Relaxed structures from a DFT study of one H2 molecule on free-standing monolayer 1H-WSe2 with one Se vacancy in the upper face

They can include metastable forms, forms that only their symmetry keeps from distorting, and reference structures, such as a clean host or a free molecule. Many lattices were held, and may come from another functional. Learned potentials proposed many of the starting structures, and made any amorphous part.

A sheet (53 Se and 27 W atoms), relaxed in r2SCAN+rVV10:
80
Lattice="14.869 8.5846 0 -14.869 8.5846 0 0 0 17" pbc="T T F"
Se 0 0 6.72
Se -1.663 2.835 6.892
Se 1.664 2.835 6.892
Se -4.96 2.863 6.942
Se 4.96 2.864 6.942
Se -9.912 5.723 6.932
Se -3.306 5.716 6.949
Se 0 5.723 6.932
Se 3.307 5.716 6.949
Se 9.912 5.723 6.932
Se -11.582 8.608 6.892
Se -8.266 8.59 6.949
Se 8.265 8.59 6.949
Se 11.582 8.608 6.892
Se -3.298 11.448 6.949
Se 0 11.443 6.942
Se 3.298 11.448 6.949
Se -1.624 14.312 6.893
Se 1.624 14.312 6.893
Se -6.608 5.725 6.956
Se 6.608 5.725 6.956
Se -4.957 8.585 6.964
Se -1.654 8.584 6.956
Se 1.655 8.584 6.956
Se 4.957 8.585 6.964
Se -6.607 11.445 6.956
Se 6.607 11.445 6.956
W -1.534 0.885 8.488
W 1.534 0.885 8.488
W 0 15.398 8.488
W -6.606 3.814 8.613
W -3.293 3.789 8.594
W 0 3.773 8.553
W 3.293 3.79 8.594
W 6.606 3.814 8.613
W -11.601 6.698 8.553
W -8.273 6.681 8.607
W -4.953 6.67 8.62
W -1.65 6.663 8.607
W 1.65 6.664 8.607
W 4.953 6.671 8.62
W 8.273 6.681 8.607
W 11.601 6.698 8.553
W -9.94 9.541 8.594
W -6.616 9.539 8.62
W -3.301 9.545 8.62
W 0 9.542 8.614
W 3.301 9.545 8.62
W 6.616 9.538 8.62
W 9.94 9.541 8.594
W -4.947 12.409 8.607
W -1.636 12.423 8.594
W 1.636 12.423 8.594
W 4.947 12.409 8.607
Se -1.594 2.752 10.204
Se 1.594 2.752 10.204
Se -9.958 5.749 10.247
Se 0 5.67 10.247
Se 9.958 5.75 10.247
Se -11.688 8.589 10.204
Se 11.688 8.589 10.204
Se -1.587 14.413 10.204
Se 1.587 14.413 10.204
Se -4.938 2.851 10.266
Se 4.938 2.851 10.266
Se -6.618 5.724 10.274
Se -3.29 5.693 10.269
Se 3.291 5.693 10.269
Se 6.618 5.724 10.274
Se -8.294 8.587 10.269
Se -4.957 8.585 10.28
Se -1.648 8.576 10.274
Se 1.649 8.576 10.274
Se 4.957 8.585 10.28
Se 8.293 8.587 10.269
Se -6.603 11.454 10.274
Se -3.286 11.474 10.269
Se 0 11.467 10.266
Se 3.286 11.473 10.269
Se 6.603 11.454 10.274

A sheet (2 H, 53 Se and 27 W atoms), relaxed in r2SCAN+rVV10:
82
Lattice="14.869 8.5846 0 -14.869 8.5846 0 0 0 17" pbc="T T F"
Se -0.006 0.002 5.553
Se -1.67 2.838 5.726
Se 1.657 2.838 5.726
Se -11.587 8.61 5.726
Se 11.576 8.61 5.726
Se -1.63 14.313 5.725
Se 1.619 14.313 5.725
Se -4.966 2.866 5.776
Se 4.954 2.866 5.776
Se -9.918 5.726 5.765
Se -6.615 5.728 5.79
Se -3.312 5.719 5.784
Se -0.007 5.726 5.765
Se 3.3 5.719 5.783
Se 6.602 5.727 5.79
Se 9.906 5.726 5.765
Se -8.271 8.592 5.783
Se -4.963 8.587 5.797
Se -1.66 8.586 5.79
Se 1.647 8.586 5.789
Se 4.95 8.587 5.796
Se 8.259 8.592 5.783
Se -6.613 11.448 5.789
Se -3.304 11.45 5.782
Se -0.006 11.444 5.775
Se 6.601 11.448 5.789
Se 3.292 11.45 5.782
W -1.54 0.888 7.321
W 1.528 0.888 7.321
W -0.006 15.4 7.32
W -6.612 3.817 7.448
W -3.299 3.792 7.429
W -0.006 3.777 7.387
W 3.287 3.792 7.428
W 6.6 3.817 7.448
W -11.606 6.7 7.387
W -8.28 6.684 7.441
W -1.656 6.666 7.442
W 1.643 6.666 7.442
W 8.268 6.684 7.441
W 11.595 6.7 7.386
W -9.947 9.544 7.428
W -0.006 9.543 7.448
W 9.935 9.544 7.428
W -4.952 12.412 7.441
W -1.642 12.425 7.427
W 1.63 12.425 7.427
W 4.94 12.412 7.441
W -4.959 6.673 7.454
W 4.947 6.673 7.453
W -6.622 9.541 7.454
W -3.307 9.547 7.453
W 3.294 9.547 7.453
W 6.609 9.541 7.453
Se -1.599 2.754 9.039
Se 1.588 2.754 9.038
Se -11.695 8.591 9.038
Se 11.684 8.591 9.038
Se -1.592 14.415 9.037
Se 1.58 14.415 9.037
Se -4.945 2.853 9.102
Se 4.932 2.854 9.101
Se -6.625 5.727 9.109
Se -3.297 5.696 9.104
Se -0.006 5.673 9.082
Se 3.284 5.695 9.103
Se 6.612 5.727 9.109
Se -9.965 5.752 9.082
Se 9.953 5.752 9.082
Se -8.3 8.59 9.104
Se -4.963 8.587 9.115
Se -1.655 8.578 9.109
Se 1.642 8.578 9.108
Se 4.95 8.587 9.114
Se 8.288 8.59 9.103
Se -6.608 11.457 9.108
Se -3.291 11.476 9.103
Se -0.006 11.47 9.1
Se 3.28 11.476 9.103
Se 6.596 11.457 9.108
H -14.821 8.595 10.723
H -0.056 17.042 11.447

A sheet (2 H, 53 Se and 27 W atoms), relaxed in r2SCAN+rVV10:
82
Lattice="14.869 8.5846 0 -14.869 8.5846 0 0 0 17" pbc="T T F"
Se -1.675 2.938 6.774
Se -9.887 5.714 6.849
Se 0.005 5.75 6.849
Se 11.568 8.593 6.826
Se 14.85 8.574 6.78
Se 1.706 14.249 6.775
Se -1.642 14.306 6.827
Se 1.643 2.809 6.891
Se -4.965 2.865 6.85
Se 4.938 2.851 6.909
Se -6.61 5.737 6.865
Se 3.306 5.695 6.892
Se 6.614 5.71 6.902
Se 9.929 5.733 6.888
Se -3.32 5.759 6.852
Se -11.614 8.602 6.89
Se -8.283 8.601 6.891
Se -4.972 8.612 6.883
Se -1.66 8.603 6.863
Se 1.663 8.576 6.866
Se 4.972 8.557 6.883
Se 8.271 8.574 6.875
Se -0.001 11.437 6.851
Se 3.327 11.414 6.853
Se 6.62 11.43 6.863
Se -6.617 11.458 6.902
Se -3.308 11.461 6.876
W -1.617 1.079 8.422
W 0.127 15.231 8.423
W -6.606 3.821 8.521
W -3.305 3.837 8.498
W -0.039 3.828 8.492
W -8.263 6.679 8.533
W -4.964 6.694 8.53
W -1.656 6.692 8.517
W 1.652 6.673 8.534
W 11.616 6.707 8.516
W -13.357 9.455 8.536
W 0.006 9.538 8.522
W 3.316 9.523 8.53
W 6.624 9.53 8.538
W 9.939 9.544 8.514
W -3.304 9.557 8.538
W -1.634 12.42 8.515
W 1.671 12.389 8.499
W 4.967 12.389 8.517
W 3.296 15.222 8.492
W 3.273 3.79 8.56
W 6.598 3.809 8.57
W 4.957 6.659 8.557
W 8.277 6.68 8.551
W -9.95 9.524 8.56
W -6.624 9.548 8.557
W -4.945 12.412 8.552
H -0.271 0.847 9.536
H 0.605 16.515 9.534
Se 11.682 8.638 10.136
Se -1.547 14.383 10.136
Se 1.565 2.801 10.178
Se 4.926 2.844 10.226
Se -4.943 2.869 10.172
Se -1.658 2.893 10.166
Se -6.608 5.725 10.191
Se -3.306 5.733 10.177
Se -0.012 5.72 10.177
Se 3.285 5.707 10.213
Se 6.619 5.725 10.222
Se 9.965 5.753 10.196
Se -11.659 8.538 10.179
Se -8.284 8.575 10.212
Se -4.956 8.596 10.203
Se -1.647 8.592 10.188
Se 1.654 8.584 10.192
Se 4.967 8.579 10.203
Se 8.298 8.597 10.199
Se 3.313 11.439 10.177
Se 6.618 11.447 10.188
Se -6.602 11.455 10.222
Se -3.275 11.473 10.2
Se 0.013 11.454 10.173
Se 1.677 14.287 10.167
Se 4.948 14.299 10.177

A sheet (2 H, 53 Se and 27 W atoms), relaxed in r2SCAN+rVV10:
82
Lattice="14.869 8.5846 0 -14.869 8.5846 0 0 0 17" pbc="T T F"
Se 0.003 0.002 5.529
Se -1.661 2.838 5.703
Se 1.666 2.838 5.703
Se -9.91 5.725 5.741
Se 0.003 5.725 5.742
Se 9.915 5.724 5.741
Se -11.579 8.609 5.703
Se 11.584 8.609 5.703
Se -1.622 14.312 5.703
Se 1.627 14.313 5.703
Se -4.957 2.866 5.752
Se 4.963 2.866 5.753
Se -6.606 5.727 5.767
Se -3.303 5.718 5.76
Se 3.309 5.718 5.761
Se 6.611 5.727 5.767
Se -8.263 8.592 5.76
Se -4.954 8.587 5.774
Se -1.651 8.585 5.767
Se 1.657 8.585 5.767
Se 4.959 8.586 5.774
Se 8.268 8.591 5.76
Se -6.604 11.447 5.767
Se -3.295 11.45 5.76
Se 0.003 11.443 5.752
Se 3.3 11.449 5.76
Se 6.61 11.447 5.767
W -1.531 0.887 7.298
W 1.536 0.887 7.298
W 0.002 15.4 7.298
W -6.603 3.816 7.425
W -3.29 3.792 7.405
W 0.003 3.776 7.364
W 3.295 3.791 7.406
W 6.609 3.816 7.426
W -11.597 6.699 7.364
W -8.272 6.683 7.418
W -4.95 6.673 7.431
W -1.646 6.665 7.418
W 1.652 6.665 7.419
W 4.956 6.672 7.431
W 8.277 6.683 7.418
W 11.603 6.699 7.364
W -9.938 9.543 7.406
W -6.613 9.54 7.431
W -3.297 9.547 7.431
W 0.003 9.543 7.425
W 3.303 9.547 7.431
W 6.619 9.54 7.43
W 9.943 9.543 7.405
W -4.943 12.411 7.418
W -1.633 12.424 7.405
W 1.639 12.424 7.405
W 4.949 12.411 7.418
Se -1.591 2.753 9.015
Se 1.596 2.754 9.016
Se -11.687 8.59 9.015
Se 11.691 8.59 9.015
Se -1.584 14.415 9.014
Se 1.589 14.415 9.014
Se -4.936 2.853 9.078
Se 4.941 2.853 9.079
Se -6.616 5.727 9.085
Se -3.287 5.695 9.081
Se 0.002 5.672 9.059
Se 3.293 5.695 9.081
Se 6.622 5.727 9.086
Se -9.956 5.751 9.059
Se 9.961 5.751 9.059
Se -8.291 8.589 9.081
Se -4.953 8.587 9.092
Se -1.645 8.577 9.085
Se 1.651 8.577 9.085
Se 4.96 8.587 9.092
Se 8.297 8.589 9.081
Se -6.599 11.456 9.086
Se -3.282 11.475 9.081
Se 0.003 11.469 9.078
Se 3.288 11.475 9.08
Se 6.605 11.456 9.085
H 0.071 0.086 10.777
H -0.092 17.039 11.471

A sheet (2 H, 53 Se and 27 W atoms), relaxed in r2SCAN+rVV10:
82
Lattice="14.869 8.5846 0 -14.869 8.5846 0 0 0 17" pbc="T T F"
Se 0.004 0.001 5.551
Se -1.659 2.837 5.725
Se 1.668 2.837 5.725
Se -11.577 8.608 5.725
Se 11.586 8.608 5.725
Se -1.62 14.312 5.726
Se 1.628 14.312 5.725
Se -4.955 2.865 5.774
Se 4.965 2.865 5.774
Se -9.908 5.724 5.763
Se -6.603 5.727 5.788
Se -3.301 5.718 5.781
Se 0.005 5.725 5.763
Se 3.311 5.718 5.781
Se 6.614 5.726 5.789
Se -8.261 8.591 5.782
Se -4.952 8.586 5.796
Se -1.649 8.585 5.789
Se 1.658 8.585 5.787
Se 4.961 8.586 5.795
Se 8.27 8.591 5.782
Se -6.602 11.446 5.789
Se -3.293 11.449 5.783
Se 0.004 11.444 5.774
Se 6.612 11.447 5.788
Se 3.301 11.45 5.781
Se -4.952 14.308 5.764
W -1.53 0.887 7.319
W 1.538 0.886 7.32
W 0.005 15.399 7.32
W -6.601 3.815 7.446
W -3.289 3.791 7.427
W 0.004 3.776 7.385
W 3.297 3.791 7.426
W 6.611 3.815 7.447
W -11.596 6.698 7.386
W -8.269 6.682 7.44
W -1.644 6.665 7.44
W 1.654 6.665 7.439
W 8.279 6.682 7.441
W 11.605 6.699 7.386
W -9.936 9.543 7.427
W 0.005 9.543 7.446
W 9.945 9.543 7.427
W -4.941 12.411 7.441
W -1.631 12.424 7.428
W 1.64 12.424 7.427
W 4.95 12.411 7.439
W -4.947 6.672 7.452
W 4.958 6.672 7.452
W -6.611 9.54 7.453
W -3.296 9.546 7.453
W 3.305 9.547 7.451
W 6.621 9.54 7.452
Se -1.589 2.753 9.036
Se 1.598 2.754 9.036
Se -11.685 8.589 9.037
Se 11.694 8.591 9.037
Se -1.582 14.415 9.037
Se 1.591 14.414 9.037
Se -4.934 2.853 9.1
Se 4.943 2.853 9.1
Se -6.613 5.726 9.106
Se -3.285 5.694 9.102
Se 0.005 5.672 9.08
Se 3.295 5.695 9.101
Se 6.623 5.726 9.107
Se -9.953 5.75 9.08
Se 9.963 5.751 9.082
Se -8.289 8.588 9.102
Se -4.951 8.585 9.113
Se -1.643 8.576 9.107
Se 1.653 8.577 9.106
Se 4.961 8.586 9.112
Se 8.298 8.589 9.102
Se -6.598 11.455 9.108
Se -3.28 11.474 9.103
Se 0.005 11.468 9.1
Se 3.29 11.475 9.101
Se 6.607 11.456 9.106
H -14.669 8.593 10.973
H 14.498 8.572 11.449
